Relaxed surfaces of AlPO4 (P3121)

Miller indices refer to the conventional cell with roughly a = 4.9 Å, c = 10.9 Å. A slab's termination, or an adsorbate's site, needn't be the most stable one. Unless it was free, the lattice is the bulk crystal's, which may come from another functional.

A (01-12) slab (12 Al, 48 O and 12 P atoms), relaxed in r2SCAN+rVV10 with the first 32 atoms held:
72
Lattice="4.8919 0 0 0 13.798 0 0 0 27.8031" pbc="T T F"
Al 1.319 1.402 11.803
P 3.766 8.303 11.806
O 0.694 5.234 11.897
O 3.235 12.341 11.906
O 2.911 7.067 12.093
O 0.302 0.034 12.178
P 4.697 4.034 12.23
Al 2.255 10.933 12.23
O 0.302 8.034 12.282
O 2.911 1.001 12.367
O 0.694 2.834 12.562
O 3.235 9.525 12.554
Al 1.319 6.666 12.656
P 3.766 13.563 12.654
O 3.802 4.33 13.433
O 1.287 11.196 13.647
O 3.733 13.272 14.156
O 1.356 6.34 14.371
Al 3.764 4.004 15.147
P 1.321 10.905 15.149
O 0.789 1.144 15.249
O 3.14 7.836 15.241
O 0.465 9.669 15.436
O 2.747 2.636 15.522
P 2.251 6.636 15.573
O 2.747 10.635 15.625
Al 4.701 13.535 15.573
O 0.465 3.602 15.71
O 3.14 5.435 15.906
O 0.789 12.127 15.897
P 1.321 2.366 15.997
Al 3.764 9.267 16
O 0.681 7.008 7.84
O 2.549 0.296 8.04
O 3.266 2.7 8.547
O 0.926 9.736 8.646
O 2.737 5.549 8.707
O 0.456 4.72 8.933
P 1.282 6.002 8.864
O 0.324 12.163 8.874
Al 3.65 12.91 8.925
O 2.688 11.46 9.021
P 2.793 1.371 9.136
Al 0.301 8.211 9.187
Al 3.728 4.206 9.304
P 1.254 11.055 9.353
O 3.9 0.592 9.907
O 1.597 1.638 10.062
O 1.174 6.941 10.099
O 3.825 8.56 10.27
O 1.152 10.813 10.868
O 3.784 3.785 11.016
O 1.338 6.885 16.787
O 3.598 13.654 16.935
O 1.379 2.109 17.533
O 3.62 3.729 17.704
O 4.043 9.031 17.741
O 1.454 10.077 17.896
P 3.7 13.412 18.45
Al 1.282 6.463 18.499
Al 2.747 2.458 18.616
P 0.347 9.299 18.667
O 0.242 13.008 18.782
P 3.728 4.667 18.939
O 2.902 5.949 18.87
Al 1.204 11.558 18.878
O 2.77 12.304 18.929
O 0.291 5.12 19.096
O 3.372 0.934 19.158
O 0.82 7.969 19.256
O 0.103 10.373 19.763
O 3.127 3.661 19.963

A (01-11) slab (18 Al, 72 O and 18 P atoms), relaxed in r2SCAN+rVV10 with the first 38 atoms held:
108
Lattice="9.7837 0 0 -2.4459 11.6851 0 0 0 25.7647" pbc="T T F"
Al -0.191 8.302 10.908
Al 4.701 8.302 10.908
O 0.789 9.743 11.001
O 5.68 9.743 11.001
O 3.802 3.288 11.645
O 8.694 3.288 11.645
Al 1.319 0.828 11.721
Al 6.21 0.828 11.721
O -2.144 11.095 11.688
O 2.747 11.095 11.688
O 2.911 0.282 12.146
O 7.803 0.282 12.146
P 1.321 10.7 12.067
P 6.212 10.7 12.067
O -1.159 8.148 12.342
O 3.733 8.148 12.342
O 0.694 1.982 12.858
O 5.586 1.982 12.858
P -0.195 3.227 12.882
P 4.697 3.227 12.882
O 0.694 4.473 12.907
O 5.586 4.473 12.907
O 1.287 9.992 13.423
O 6.179 9.992 13.423
O 2.911 6.173 13.619
O 7.803 6.173 13.619
P -1.125 7.44 13.698
P 3.766 7.44 13.698
Al 1.319 5.627 14.044
Al 6.21 5.627 14.044
O 3.802 3.167 14.12
O 8.694 3.167 14.12
O 0.302 7.045 14.076
O 5.193 7.045 14.076
O -1.657 8.397 14.764
O 3.235 8.397 14.764
Al 2.255 9.838 14.856
Al 7.147 9.838 14.856
O 3.585 8.292 7.028
O -1.695 8.154 7.167
O 2.474 0.733 7.759
O 7.533 0.841 7.778
O 2.789 10.495 8.048
P 3.806 9.396 8.067
O 0.285 9.529 8.06
O 5.222 9.874 8.083
Al 3.629 6.951 8.167
P -1.231 9.101 8.179
O -1.966 10.492 8.178
O 1.999 6.321 8.327
Al 1.108 11.007 8.294
Al 6.298 11.227 8.321
O 5.246 6.281 8.378
O 3.228 2.895 8.866
O 8.079 3 8.961
P 2.735 1.455 9.097
P 7.671 1.543 9.147
O 3.695 8.425 9.396
O 3.834 0.501 9.633
O 0.424 4.774 9.611
O -1.34 8.56 9.647
O 8.815 0.659 9.717
O 7.521 5.61 9.687
P 6.004 5.808 9.666
P 1.475 5.868 9.717
O 5.429 4.425 9.939
O 1.58 1.535 10.107
O 6.454 1.479 10.084
Al 3.775 3.967 10.104
Al 8.599 4.217 10.067
O 2.773 5.371 10.382
O 0.933 7.003 10.572
O 5.638 6.843 10.746
O 3.186 11.275 14.883
O -1.575 11.209 15.032
O 7.672 0.789 15.549
Al 8.608 2.22 15.613
O 6.401 4.861 15.622
O 2.77 1.015 15.72
Al 3.906 2.366 15.692
O 1.716 5.086 15.721
O -0.986 5.604 15.942
P 6.246 0.401 16.069
P 1.361 0.564 16.052
O 0.446 1.777 16.088
O 5.457 1.752 16.096
O 3.978 6.153 16.229
O 1.187 9.544 16.26
O 6.093 9.555 16.262
P 7.612 4.789 16.551
P 2.919 5.087 16.678
O 8 3.351 16.82
O 3.458 3.666 16.791
Al -1.102 6.827 17.208
O 3.804 11.333 17.336
O 0.499 7.408 17.399
O -1.103 11.555 17.431
O 7.837 8.376 17.535
P 1.196 8.769 17.574
P 6.324 8.986 17.649
Al 3.715 7.175 17.672
O 7.447 5.651 17.843
O 2.619 8.496 18.041
O 2.685 5.706 18.094
O 5.288 7.969 18.059
Al -1.273 10.065 18.247
O 0.349 9.542 18.628
O 6.754 10.02 18.711
